Relaxed point defects in Cu2CdSnTeSe3 (Cm)

Each is one defect in a periodic cell, named by the atoms that it adds and removes. Nearby atoms may have rearranged, and its site needn't be the most stable one. Unless it was free, the lattice is the bulk crystal's, which may come from another functional.

One Se vacancy (Cd6Cu12Se17Sn6Te6, charge -2), loosely relaxed in r2SCAN+rVV10:
47
Lattice="-4.1415 -8.3652 5.8175 4.1415 -8.3652 -5.8175 8.4361 -4.1826 5.8178" pbc="T T T"
Te 4.206 -8.394 -1.337
Se 3.738 -12.677 -0.628
Cu 4.692 -14.665 -0.073
Cu 8.264 -10.349 -0.114
Cu 4.269 -6.145 -0.11
Cu 0.129 -6.425 0.033
Cu 0.043 -10.363 0.121
Cu 0.137 -1.994 0.064
Cu 4.082 -10.47 0.218
Se 2.283 -1.949 1.116
Se 10.577 -14.614 1.248
Se 6.258 -10.367 1.244
Se 6.319 -6.327 1.187
Se 2.229 -6.216 1.18
Se 6.521 -14.704 1.35
Se 10.304 -10.47 1.259
Se 2.015 -10.52 1.456
Sn 2.106 -13.075 2.419
Cd 2.212 -16.575 2.654
Sn 1.472 -4.077 2.746
Sn 10.43 -12.561 2.819
Cd 2.195 -8.256 2.79
Sn 6.289 -8.322 2.834
Cd 6.132 -4.178 2.754
Sn 6.265 -16.779 2.882
Cd -1.878 -12.501 2.865
Cd 6.363 -12.494 2.871
Cd -1.779 -4.213 2.917
Se 0.243 -12.556 4.358
Te 4.101 -12.505 4.423
Te 3.911 -4.165 4.402
Se 4.207 -16.649 4.463
Se 8.46 -12.601 4.497
Te 0.006 -8.366 4.539
Se 4.288 -8.298 4.466
Te 8.459 -16.758 4.592
Te 8.454 -8.381 4.555
Cu 7.845 -19.031 5.458
Cu 0.202 -10.625 5.749
Cu 4.282 -14.648 5.801
Cu 4.317 -10.309 5.76
Cu 4.38 -6.287 5.772
Se 6.404 -10.459 7.009
Se 2.246 -10.385 7.002
Se 6.342 -14.55 7.072
Sn 6.266 -12.473 8.637
Se 4.173 -12.65 10.193

One Te vacancy (Cd6Cu12Se18Sn6Te5, charge -2), loosely relaxed in r2SCAN+rVV10:
47
Lattice="-4.1415 -8.3652 5.8175 4.1415 -8.3652 -5.8175 8.4361 -4.1826 5.8178" pbc="T T T"
Cd 6.071 -8.366 -2.878
Sn 2.643 -8.357 -2.736
Se 4.14 -12.582 -1.384
Cu 4.086 -14.554 0.026
Cu 8.404 -10.374 0.04
Cu 4.229 -10.862 0.202
Cu 4.284 -5.814 0.227
Se 2.13 -10.271 1.051
Se 2.178 -6.447 1.053
Se 1.997 -14.72 1.235
Se 6.21 -14.683 1.213
Se 6.277 -10.388 1.195
Se 6.338 -6.33 1.196
Se 10.505 -14.482 1.301
Se 10.482 -10.623 1.267
Se 2.008 -2.043 1.267
Sn 2.04 -12.464 2.651
Sn 2.009 -4.285 2.682
Sn 6.144 -16.733 2.841
Cd 6.489 -12.55 2.802
Cd 2.27 -8.362 2.845
Sn 6.201 -8.368 2.859
Se 8.641 -12.534 4.274
Se 0.03 -12.496 4.424
Se 4.093 -16.752 4.514
Te 8.384 -16.738 4.497
Te 4.229 -12.526 4.483
Te 0.012 -8.383 4.49
Te 8.443 -8.356 4.505
Te 4.141 -4.187 4.528
Se 4.251 -8.32 4.602
Cu 8.462 -14.461 5.665
Cu 8.483 -10.624 5.696
Cu 8.363 -18.954 5.792
Cu 4.296 -14.727 5.773
Cu 8.382 -6.156 5.808
Cu -0.043 -10.564 5.882
Cu 4.256 -10.373 5.862
Cu 4.24 -6.306 5.961
Se 6.406 -14.597 6.979
Se 6.412 -10.529 6.995
Se 2.118 -10.425 7.029
Cd 6.445 -16.79 8.511
Cd 6.397 -8.329 8.524
Sn 6.284 -12.569 8.596
Cd 2.177 -12.545 8.619
Se 4.275 -12.56 10.234

One Cd vacancy (Cd5Cu12Se18Sn6Te6, charge -2), relaxed in r2SCAN+rVV10:
47
Lattice="-4.1415 -8.3652 5.8175 4.1415 -8.3652 -5.8175 8.4361 -4.1826 5.8178" pbc="T T T"
Sn 2.109 -8.358 -2.925
Te 4.449 -8.358 -1.567
Se 4.212 -12.548 -1.355
Cu 4.222 -10.444 -0.124
Cu 4.236 -6.269 -0.123
Cu 0.031 -10.357 0.006
Cu 8.417 -10.267 -0.048
Cu 0.031 -6.379 -0.011
Cu 0.072 -14.743 0.103
Cu 4.107 -14.487 0.073
Cu 0.072 -1.965 0.092
Se 6.255 -14.722 1.24
Se 10.482 -14.564 1.243
Se 2.16 -10.489 1.172
Se 10.47 -10.537 1.223
Se 6.304 -10.409 1.198
Se 2.162 -6.254 1.164
Se 6.305 -6.329 1.214
Se 2.107 -14.72 1.362
Se 2.099 -2.022 1.358
Sn 2.041 -12.597 2.733
Sn 2.032 -4.145 2.732
Cd -1.979 -12.568 2.791
Cd 6.38 -12.555 2.784
Cd 2.175 -8.368 2.78
Sn 6.229 -8.378 2.811
Sn 6.105 -16.735 2.901
Se 4.042 -16.734 4.364
Te 8.363 -16.758 4.532
Se 8.456 -12.555 4.452
Se 0.082 -12.528 4.467
Te 4.176 -12.547 4.515
Se 4.24 -8.346 4.486
Te 8.39 -8.327 4.537
Te 4.161 -4.178 4.522
Te 0.006 -8.351 4.554
Cu 4.261 -14.829 5.761
Cu 4.239 -10.344 5.831
Cu -0.034 -10.578 5.89
Cu 4.225 -6.364 5.864
Se 6.342 -14.588 7.025
Se 6.356 -10.518 7.04
Se 2.133 -10.384 7.055
Cd 2.229 -12.542 8.623
Cd 6.429 -8.352 8.627
Sn 6.28 -12.561 8.655
Se 4.292 -12.538 10.316

One Sn vacancy (Cd6Cu12Se18Sn5Te6, charge -4), loosely relaxed in r2SCAN+rVV10:
47
Lattice="-4.1415 -8.3652 5.8175 4.1415 -8.3652 -5.8175 8.4361 -4.1826 5.8178" pbc="T T T"
Se 4.157 -12.542 -1.376
Te 4.216 -8.376 -1.343
Cu 8.413 -10.265 -0.058
Cu 4.211 -10.568 0.021
Cu 4.21 -6.168 -0.002
Cu 0.006 -1.959 0.012
Cu 4.336 -14.457 0.097
Se 2.122 -14.612 1.202
Se 10.47 -14.598 1.222
Se 10.517 -10.553 1.178
Se 2.087 -10.512 1.23
Se 6.332 -10.439 1.23
Se 6.312 -6.313 1.232
Se 2.101 -6.237 1.238
Se 2.108 -2.137 1.223
Se 6.27 -14.918 1.365
Cd 6.361 -12.744 2.654
Sn 2.065 -12.589 2.81
Sn 10.413 -12.56 2.83
Sn 6.161 -8.379 2.803
Sn 2.05 -4.161 2.846
Cd 2.487 -16.712 2.894
Cd 10.365 -16.726 2.931
Cd 2.196 -8.392 2.86
Te 8.072 -16.734 4.323
Se 4.524 -16.735 4.396
Se 0.026 -12.542 4.43
Se 8.408 -12.563 4.478
Te 4.22 -12.527 4.516
Te 8.383 -8.353 4.479
Te 4.233 -4.184 4.52
Se 4.239 -8.356 4.566
Te -0.007 -8.347 4.587
Cu 8.485 -18.784 5.729
Cu 4.221 -14.825 5.723
Cu 8.455 -14.669 5.715
Cu 8.419 -10.564 5.82
Cu 0.15 -10.603 5.902
Cu 4.108 -10.373 5.928
Cu 4.111 -6.342 5.928
Se 6.343 -14.563 6.985
Se 6.316 -10.498 7.045
Se 2.106 -10.215 7.165
Cd 6.426 -16.736 8.517
Cd 2.236 -12.369 8.477
Sn 6.291 -12.555 8.643
Se 4.279 -12.521 10.283

One Sn vacancy (Cd6Cu12Se18Sn5Te6, charge -2, atomic moments summing to 1.6 μB), relaxed in r2SCAN+rVV10:
47
Lattice="-4.1415 -8.3652 5.8175 4.1415 -8.3652 -5.8175 8.4361 -4.1826 5.8178" pbc="T T T"
Se 4.14 -12.563 -1.355
Te 4.206 -8.368 -1.342
Cu 8.373 -10.233 -0.061
Cu 4.202 -10.569 -0.003
Cu -0.001 -6.392 0.011
Cu 4.215 -6.172 -0.005
Cu 0.021 -1.962 0.03
Cu 4.311 -14.475 0.116
Se 2.092 -14.577 1.197
Se 10.481 -14.597 1.23
Se 2.065 -10.52 1.189
Se 10.492 -10.528 1.182
Se 6.3 -10.434 1.226
Se 6.295 -6.316 1.247
Se 2.111 -6.232 1.231
Se 2.125 -2.136 1.238
Se 6.302 -14.871 1.325
Cd 6.369 -12.711 2.693
Sn 2.035 -12.557 2.814
Sn 10.423 -12.548 2.82
Cd 2.181 -8.387 2.823
Sn 6.206 -8.38 2.811
Sn 2.021 -4.175 2.836
Cd 2.453 -16.707 2.879
Cd 10.374 -16.734 2.909
Te 8.053 -16.741 4.324
Se 4.522 -16.726 4.37
Te 4.201 -12.573 4.533
Se 8.421 -12.558 4.469
Se 0.037 -12.523 4.473
Se 4.248 -8.36 4.507
Te 8.394 -8.358 4.512
Te 4.203 -4.159 4.542
Te 0.002 -8.349 4.586
Cu 8.475 -18.816 5.709
Cu 8.429 -14.657 5.707
Cu 4.201 -14.866 5.754
Cu 0.183 -10.579 5.929
Cu 4.171 -10.376 5.876
Cu 4.155 -6.352 5.903
Se 6.331 -14.57 7
Se 6.339 -10.511 7.047
Se 2.191 -10.251 7.142
Cd 2.224 -12.401 8.515
Cd 6.432 -16.73 8.557
Sn 6.292 -12.557 8.651
Se 4.28 -12.54 10.289

One Sn vacancy (Cd6Cu12Se18Sn5Te6, charge -3, atomic moments summing to 0.8 μB), loosely relaxed in r2SCAN+rVV10:
47
Lattice="-4.1415 -8.3652 5.8175 4.1415 -8.3652 -5.8175 8.4361 -4.1826 5.8178" pbc="T T T"
Se 4.148 -12.537 -1.378
Te 4.213 -8.377 -1.335
Cu 4.209 -10.571 0.017
Cu 8.386 -10.255 -0.041
Cu -0.001 -6.396 0.004
Cu 4.216 -6.174 -0.004
Cu 0.01 -1.95 0.017
Cu 4.315 -14.456 0.078
Se 2.109 -14.592 1.197
Se 10.474 -14.593 1.226
Se 2.088 -10.514 1.23
Se 10.504 -10.536 1.183
Se 6.314 -10.448 1.242
Se 2.11 -6.229 1.239
Se 2.116 -2.133 1.224
Se 6.268 -14.887 1.32
Se 6.294 -6.306 1.262
Cd 6.369 -12.747 2.695
Sn 2.061 -12.578 2.815
Sn 10.419 -12.55 2.826
Cd 2.191 -8.385 2.846
Sn 6.197 -8.383 2.809
Sn 2.041 -4.159 2.841
Cd 2.455 -16.697 2.878
Cd 10.362 -16.731 2.925
Te 8.05 -16.721 4.298
Se 4.502 -16.751 4.378
Te 4.211 -12.585 4.544
Se 8.419 -12.578 4.483
Se 0.04 -12.536 4.454
Te 8.398 -8.354 4.504
Se 4.256 -8.35 4.525
Te 4.213 -4.173 4.532
Te -0.013 -8.339 4.571
Cu 8.476 -18.766 5.717
Cu 8.455 -14.683 5.735
Cu 4.195 -14.888 5.767
Cu 0.166 -10.582 5.893
Cu 4.147 -10.376 5.871
Cu 4.13 -6.348 5.923
Se 6.338 -14.576 6.991
Se 6.329 -10.499 7.034
Se 2.154 -10.24 7.118
Cd 6.439 -16.734 8.541
Cd 2.234 -12.366 8.517
Sn 6.278 -12.554 8.628
Se 4.285 -12.513 10.292

One Sn vacancy (Cd6Cu12Se18Sn5Te6, charge -1, atomic moments summing to 0.7 μB), loosely relaxed in r2SCAN+rVV10:
47
Lattice="-4.1415 -8.3652 5.8175 4.1415 -8.3652 -5.8175 8.4361 -4.1826 5.8178" pbc="T T T"
Se 4.13 -12.561 -1.356
Te 4.205 -8.372 -1.329
Cu 4.203 -10.576 0.003
Cu 8.369 -10.219 -0.036
Cu 0.006 -6.401 0.008
Cu 4.218 -6.171 -0.008
Cu 0.022 -1.958 0.029
Cu 4.312 -14.473 0.104
Se 2.091 -14.573 1.195
Se 10.482 -14.595 1.226
Se 2.067 -10.522 1.194
Se 10.494 -10.521 1.187
Se 6.293 -10.436 1.235
Se 2.114 -6.228 1.23
Se 2.128 -2.135 1.237
Se 6.31 -14.854 1.297
Se 6.289 -6.314 1.254
Cd 6.366 -12.708 2.711
Sn 2.033 -12.556 2.819
Sn 10.431 -12.547 2.821
Cd 2.176 -8.382 2.817
Sn 6.228 -8.378 2.818
Sn 2.017 -4.174 2.835
Cd 2.436 -16.703 2.868
Cd 10.37 -16.739 2.896
Te 8.044 -16.736 4.303
Se 4.511 -16.736 4.362
Se 8.422 -12.571 4.47
Se 0.039 -12.517 4.488
Se 4.253 -8.366 4.486
Te 8.399 -8.358 4.518
Te 4.198 -12.599 4.552
Te -0.002 -8.345 4.579
Te 4.192 -4.142 4.557
Cu 8.476 -18.803 5.706
Cu 8.437 -14.665 5.718
Cu 4.194 -14.899 5.773
Cu 0.195 -10.566 5.927
Cu 4.175 -10.376 5.859
Cu 4.166 -6.361 5.885
Se 6.333 -14.576 7.001
Se 6.341 -10.512 7.035
Se 2.204 -10.256 7.13
Cd 2.216 -12.403 8.532
Cd 6.436 -16.727 8.566
Sn 6.281 -12.553 8.641
Se 4.275 -12.532 10.293

One interstitial Se atom (Cd6Cu12Se19Sn6Te6, charge -2), loosely relaxed in r2SCAN+rVV10:
49
Lattice="-4.1415 -8.3652 5.8175 4.1415 -8.3652 -5.8175 8.4361 -4.1826 5.8178" pbc="T T T"
Cd 6.314 -8.962 -2.723
Se 4.462 -11.923 -2.056
Te 4.06 -8.404 -1.13
Cu 4.242 -6.05 -0.179
Cu 8.27 -10.47 -0.026
Cu 0.007 -14.862 0.096
Se 3.226 -12.553 0.285
Cu 3.719 -10.227 0.604
Cu 3.887 -14.749 0.794
Se 2.242 -2.098 0.903
Se 2.121 -6.329 0.987
Se 10.443 -14.521 1.064
Se 10.401 -10.558 1.169
Se 6.13 -10.4 1.178
Se 6.252 -6.351 1.154
Se 6.224 -14.835 1.319
Se 1.609 -9.981 1.725
Se 1.712 -15.157 1.752
Sn 2.232 -4.214 2.341
Sn 1.99 -12.55 2.574
Cd -1.938 -12.582 2.741
Cd 6.252 -12.575 2.726
Sn 10.495 -12.588 2.789
Sn 6.214 -8.374 2.78
Sn 6.524 -16.82 3.031
Cd 2.197 -7.897 3.115
Se 8.387 -12.609 4.307
Se 0.102 -12.405 4.415
Te 4.144 -4.246 4.367
Se 4.357 -16.817 4.528
Te 4.079 -12.582 4.457
Te 8.397 -8.387 4.454
Se 4.321 -8.377 4.555
Te 8.876 -16.787 4.709
Te -0.091 -7.981 4.662
Cu 0.206 -10.325 5.577
Cu 8.392 -10.645 5.678
Cu 8.455 -6.146 5.705
Cu 4.196 -14.77 5.767
Cu 8.419 -14.497 5.802
Cu 4.177 -10.427 5.791
Cu 4.123 -6.342 5.832
Se 6.322 -10.595 6.923
Se 6.292 -14.638 6.963
Se 2.145 -10.371 7.055
Cd 6.558 -8.391 8.348
Cd 2.262 -12.562 8.527
Sn 6.367 -12.591 8.585
Se 4.312 -12.533 10.169

One interstitial Se atom (Cd6Cu12Se19Sn6Te6, charge -1, atomic moments summing to 0.8 μB), loosely relaxed in r2SCAN+rVV10:
49
Lattice="-4.1415 -8.3652 5.8175 4.1415 -8.3652 -5.8175 8.4361 -4.1826 5.8178" pbc="T T T"
Cd 6.384 -8.881 -2.763
Se 4.371 -11.798 -2.017
Te 4.103 -8.3 -1.207
Cu 4.254 -6.006 -0.146
Cu 8.288 -10.467 0.013
Cu -0.054 -14.885 0.082
Se 3.296 -12.722 0.342
Cu 3.868 -10.365 0.294
Cu 3.862 -14.954 0.738
Se 2.21 -2.092 0.942
Se 2.122 -6.215 0.994
Se 10.42 -14.516 1.088
Se 10.39 -10.547 1.212
Se 6.174 -10.412 1.195
Se 6.273 -6.359 1.155
Se 6.215 -14.85 1.333
Se 1.811 -10.036 1.5
Se 1.686 -15.091 1.707
Sn 2.195 -4.154 2.455
Sn 2.073 -12.513 2.618
Cd 6.257 -12.588 2.738
Cd -1.95 -12.57 2.772
Sn 10.448 -12.583 2.806
Sn 6.203 -8.372 2.791
Sn 6.438 -16.828 3.004
Cd 2.217 -7.949 2.964
Se 8.376 -12.587 4.347
Se 0.128 -12.392 4.388
Te 4.137 -4.238 4.423
Te 4.126 -12.561 4.517
Se 4.277 -8.366 4.529
Te 8.38 -8.371 4.462
Se 4.356 -16.812 4.563
Te -0.041 -8.095 4.553
Te 8.703 -16.807 4.668
Cu 0.187 -10.378 5.643
Cu 8.398 -10.612 5.694
Cu 8.426 -6.155 5.747
Cu 4.238 -14.766 5.803
Cu 8.422 -14.505 5.798
Cu 4.205 -10.381 5.831
Cu 4.117 -6.364 5.846
Se 6.328 -14.609 7.002
Se 6.341 -10.553 6.956
Se 2.152 -10.385 7.069
Cd 6.474 -8.364 8.41
Cd 2.22 -12.583 8.539
Sn 6.307 -12.557 8.6
Se 4.272 -12.559 10.193

One interstitial Te atom (Cd6Cu12Se18Sn6Te7, charge -2), loosely relaxed in r2SCAN+rVV10:
49
Lattice="-4.1415 -8.3652 5.8175 4.1415 -8.3652 -5.8175 8.4361 -4.1826 5.8178" pbc="T T T"
Sn 6.269 -11.204 -1.974
Te 4.1 -8.28 -1.275
Se 4.242 -12.751 -1.243
Cu 4.153 -10.599 -0.136
Cu 4.232 -14.755 0.011
Cu 8.492 -10.44 0.006
Cu 4.018 -6.141 0.193
Se 1.896 -1.295 0.882
Se 2.093 -14.625 1.126
Se 2.102 -10.511 1.138
Se 6.312 -14.836 1.19
Se 10.589 -14.701 1.244
Se 10.569 -10.467 1.25
Se 6.309 -10.377 1.167
Se 1.906 -6.724 1.218
Se 6.238 -6.437 1.168
Te 2.388 -4.03 1.266
Cd 6.345 -12.592 2.6
Cd 6.115 -4.227 2.604
Sn 2.026 -12.576 2.653
Sn 10.467 -12.59 2.744
Sn 6.283 -16.813 2.831
Cd -1.739 -4.304 2.764
Cd -1.853 -12.545 2.861
Cd 2.43 -8.559 2.894
Sn 6.506 -8.403 2.891
Cd 2.256 -16.504 2.979
Se 8.377 -12.649 4.27
Te 8.516 -16.754 4.427
Te 4.205 -12.61 4.387
Te 0.103 -8.443 4.374
Se 0.216 -12.547 4.499
Se 4.442 -8.45 4.506
Se 4.366 -16.735 4.566
Te 4.362 -4.399 4.71
Te 8.65 -8.345 4.757
Cu 8.27 -5.918 5.569
Cu 8.425 -18.959 5.713
Cu 8.435 -14.558 5.741
Cu 8.363 -10.76 5.701
Cu 4.205 -10.464 5.775
Cu 4.232 -14.699 5.864
Cu -0.112 -10.512 5.908
Cu 4.326 -6.587 5.986
Se 6.316 -10.568 6.946
Se 2.082 -10.398 6.945
Se 6.362 -14.639 7.01
Sn 6.331 -12.567 8.573
Se 4.156 -12.414 9.955

One interstitial Te atom (Cd6Cu12Se18Sn6Te7, charge -1, atomic moments summing to 0.7 μB), loosely relaxed in r2SCAN+rVV10:
49
Lattice="-4.1415 -8.3652 5.8175 4.1415 -8.3652 -5.8175 8.4361 -4.1826 5.8178" pbc="T T T"
Sn 6.286 -11.248 -1.937
Te 4.139 -8.329 -1.304
Se 4.236 -12.743 -1.197
Cu 4.146 -10.601 -0.076
Cu 8.487 -10.448 0.012
Cu 4.206 -14.721 0.1
Cu 4.059 -6.122 0.065
Se 1.981 -6.72 1.11
Se 6.318 -14.838 1.213
Se 2.064 -14.614 1.188
Se 2.087 -10.491 1.182
Se 6.309 -10.377 1.184
Se 6.238 -6.411 1.172
Te 2.351 -4.025 1.233
Se 10.614 -14.681 1.253
Se 10.561 -10.48 1.255
Cd 6.352 -12.594 2.621
Cd 6.115 -4.208 2.628
Sn 2.096 -12.552 2.685
Sn 6.278 -16.824 2.842
Sn 10.46 -12.579 2.762
Cd -1.914 -12.53 2.804
Cd -1.748 -4.273 2.799
Cd 2.297 -16.596 2.922
Cd 2.405 -8.495 2.899
Sn 6.425 -8.388 2.876
Se 8.383 -12.662 4.291
Te 8.504 -16.758 4.441
Te 4.229 -12.608 4.439
Se 0.185 -12.547 4.398
Te 0.093 -8.36 4.392
Se 4.409 -8.461 4.525
Se 4.361 -16.741 4.578
Te 8.572 -8.375 4.662
Te 4.363 -4.42 4.734
Cu 8.268 -5.973 5.529
Cu 8.423 -18.945 5.742
Cu 8.368 -10.749 5.69
Cu 8.443 -14.572 5.752
Cu -0.081 -10.535 5.775
Cu 4.236 -10.465 5.821
Cu 4.234 -14.719 5.882
Cu 4.336 -6.607 6.012
Se -2.197 -9.721 6.595
Se 2.085 -10.404 6.938
Se 6.368 -14.607 7.004
Se 6.356 -10.55 6.978
Sn 6.299 -12.558 8.588
Se 4.148 -12.404 9.994

One interstitial Cu atom (Cd6Cu13Se18Sn6Te6, charge +1), relaxed in r2SCAN+rVV10:
49
Lattice="-4.1415 -8.3652 5.8175 4.1415 -8.3652 -5.8175 8.4361 -4.1826 5.8178" pbc="T T T"
Se 4.203 -12.434 -1.427
Te 4.166 -8.357 -1.322
Cu 4.184 -14.475 -0.184
Cu 4.32 -6.149 -0.079
Cu 0.005 -14.731 0.047
Cu 8.41 -10.305 -0.019
Cu 4.212 -10.456 0.118
Cu 0.032 -6.376 0.159
Se 2.106 -2.102 1.15
Se 6.236 -14.676 1.161
Se 2.137 -14.562 1.161
Se 10.476 -14.546 1.191
Se 2.08 -10.545 1.175
Se 10.477 -10.515 1.213
Se 6.332 -10.402 1.216
Se 6.325 -6.333 1.227
Se 2.183 -6.217 1.229
Cd 2.189 -16.693 2.74
Sn 6.2 -16.697 2.786
Sn 2.074 -12.559 2.803
Cd 6.401 -12.561 2.776
Sn 10.404 -12.532 2.833
Cd 2.283 -8.441 2.757
Sn 6.253 -8.373 2.828
Cu 0.009 -6.163 2.845
Sn 2.126 -4.098 2.779
Se 4.218 -16.715 4.436
Se 0.07 -12.523 4.437
Te 0.007 -8.382 4.449
Te 8.343 -16.726 4.523
Te 4.226 -12.537 4.529
Se 8.427 -12.502 4.5
Se 4.266 -8.317 4.488
Te 4.211 -4.154 4.537
Te 8.39 -8.385 4.566
Cu 4.25 -14.756 5.803
Cu 8.419 -14.51 5.784
Cu 4.195 -10.314 5.759
Cu 8.429 -6.152 5.793
Cu 0.089 -10.606 5.861
Cu 4.219 -6.342 5.856
Se 6.34 -14.646 7.002
Se 2.165 -10.386 7.03
Se 6.332 -10.556 7.092
Cd 6.414 -16.762 8.622
Sn 6.201 -12.664 8.638
Cd 2.23 -12.538 8.595
Cd 6.334 -8.281 8.587
Se 4.258 -12.519 10.317

One interstitial Cd atom (Cd7Cu12Se18Sn6Te6, charge +2), relaxed in r2SCAN+rVV10:
49
Lattice="-4.1415 -8.3652 5.8175 4.1415 -8.3652 -5.8175 8.4361 -4.1826 5.8178" pbc="T T T"
Cd 6.292 -8.49 -2.953
Se 4.186 -12.474 -1.348
Te 4.114 -8.353 -1.251
Cu 0.075 -10.282 -0.004
Cu 8.393 -10.339 -0.001
Cu -0.024 -6.367 0.043
Cu 4.213 -6.144 0.034
Cu 0.04 -1.952 -0.021
Cu -0.008 -14.723 0.063
Cu 4.236 -14.496 0.101
Cu 4.192 -10.528 0.083
Se 10.46 -14.412 1.053
Se 6.319 -14.714 1.208
Se 2.097 -10.505 1.246
Se 10.475 -10.517 1.195
Se 6.312 -10.405 1.209
Se 6.301 -6.344 1.219
Se 2.101 -6.237 1.198
Se 2.09 -2.169 1.211
Se 2.104 -14.594 1.396
Sn 6.169 -16.776 2.767
Cd -2.006 -12.625 2.831
Cd 6.37 -12.543 2.766
Sn 10.422 -12.512 2.835
Sn 6.233 -8.379 2.818
Cd 2.248 -8.332 2.794
Sn 2.054 -4.219 2.786
Sn 2.044 -12.47 2.918
Cd -2.016 -6.164 4.328
Se 4.236 -16.75 4.465
Te 8.404 -16.66 4.457
Se 0.032 -12.524 4.516
Se 8.415 -12.509 4.459
Te -0.008 -8.409 4.496
Se 4.263 -8.419 4.493
Te 8.375 -8.355 4.541
Te 4.179 -4.163 4.513
Te 4.245 -12.535 4.56
Cu 4.196 -6.398 5.726
Cu 4.201 -14.764 5.775
Cu 0.068 -10.569 5.891
Cu 4.342 -10.361 5.9
Se 6.361 -14.8 6.869
Se 2.192 -10.422 7.006
Se 6.383 -10.58 7.17
Cd 6.474 -8.02 8.45
Sn 6.289 -12.874 8.492
Cd 2.211 -12.556 8.585
Se 4.337 -12.552 10.233

One interstitial Cd atom (Cd7Cu12Se18Sn6Te6, charge +1, atomic moments summing to 0.7 μB), loosely relaxed in r2SCAN+rVV10:
49
Lattice="-4.1415 -8.3652 5.8175 4.1415 -8.3652 -5.8175 8.4361 -4.1826 5.8178" pbc="T T T"
Cd 6.266 -8.465 -3.008
Se 4.172 -12.467 -1.34
Te 4.124 -8.347 -1.258
Cu 4.204 -14.518 0.036
Cu 0.101 -10.307 -0.011
Cu 8.388 -10.34 -0.004
Cu 0.029 -1.929 -0.02
Cu -0.014 -14.672 0.112
Cu 4.19 -10.517 0.091
Cu -0.006 -6.354 0.055
Cu 4.234 -6.149 0.053
Se 10.452 -14.389 1.07
Se 6.284 -14.691 1.221
Se 10.449 -10.504 1.231
Se 6.311 -10.397 1.222
Se 6.328 -6.326 1.229
Se 2.113 -6.221 1.211
Se 2.08 -2.18 1.203
Se 2.108 -10.491 1.272
Se 2.111 -14.56 1.375
Sn 6.188 -16.757 2.781
Cd 6.377 -12.538 2.792
Sn 10.41 -12.505 2.842
Sn 6.239 -8.363 2.826
Cd 2.208 -8.311 2.827
Sn 2.042 -4.204 2.809
Cd -1.986 -12.63 2.875
Sn 2.068 -12.467 2.935
Cd -2.057 -6.278 4.226
Se 4.201 -16.776 4.415
Te 8.451 -16.674 4.423
Se 0.06 -12.528 4.54
Se 8.418 -12.51 4.487
Te -0.03 -8.429 4.492
Se 4.258 -8.39 4.491
Te 4.186 -4.164 4.505
Te 4.258 -12.528 4.603
Te 8.384 -8.335 4.55
Cu 4.216 -14.799 5.754
Cu 4.175 -6.382 5.755
Cu 0.073 -10.57 5.911
Cu 4.338 -10.322 5.919
Se 6.399 -15.052 6.738
Se 2.193 -10.412 7.027
Se 6.397 -10.479 7.157
Sn 6.21 -12.989 8.353
Cd 6.506 -8.046 8.402
Cd 2.264 -12.536 8.625
Se 4.309 -12.487 10.317

One interstitial Sn atom (Cd6Cu12Se18Sn7Te6, charge +2), relaxed in r2SCAN+rVV10:
49
Lattice="-4.1415 -8.3652 5.8175 4.1415 -8.3652 -5.8175 8.4361 -4.1826 5.8178" pbc="T T T"
Cd 6.268 -8.527 -2.946
Se 4.21 -12.409 -1.359
Te 4.109 -8.359 -1.246
Cu 8.394 -10.342 -0.002
Cu 0.043 -10.249 0.004
Cu -0.011 -6.371 0.035
Cu 4.228 -6.153 0.028
Cu 0.041 -1.988 0
Cu -0.041 -14.68 0.068
Cu 4.306 -14.461 0.114
Cu 4.206 -10.506 0.123
Se 10.47 -14.414 1.064
Se 6.373 -14.701 1.207
Se 2.082 -10.524 1.223
Se 10.461 -10.505 1.215
Se 6.326 -10.408 1.221
Se 6.303 -6.345 1.219
Se 2.108 -6.234 1.186
Se 2.095 -2.187 1.212
Se 2.136 -14.596 1.44
Cd 2.256 -8.348 2.75
Sn 6.121 -16.756 2.764
Cd -2.009 -12.605 2.836
Cd 6.369 -12.546 2.779
Sn 10.416 -12.518 2.835
Sn 6.241 -8.377 2.817
Sn 2.067 -4.228 2.79
Sn 2.036 -12.448 2.935
Te 8.316 -16.596 4.44
Sn -1.994 -6.161 4.417
Se 4.202 -16.753 4.472
Se 0.027 -12.54 4.517
Se 8.417 -12.497 4.456
Te 0.064 -8.493 4.506
Se 4.255 -8.4 4.465
Te 8.38 -8.363 4.545
Te 4.19 -4.158 4.506
Te 4.229 -12.538 4.559
Cu 4.233 -6.388 5.704
Cu 4.202 -14.767 5.775
Cu 4.308 -10.341 5.843
Cu 0.084 -10.611 5.928
Se 6.349 -14.781 6.889
Se 6.357 -10.598 7.036
Se 2.199 -10.424 7.024
Cd 6.405 -8.091 8.378
Sn 6.302 -12.832 8.495
Cd 2.228 -12.565 8.592
Se 4.323 -12.602 10.258
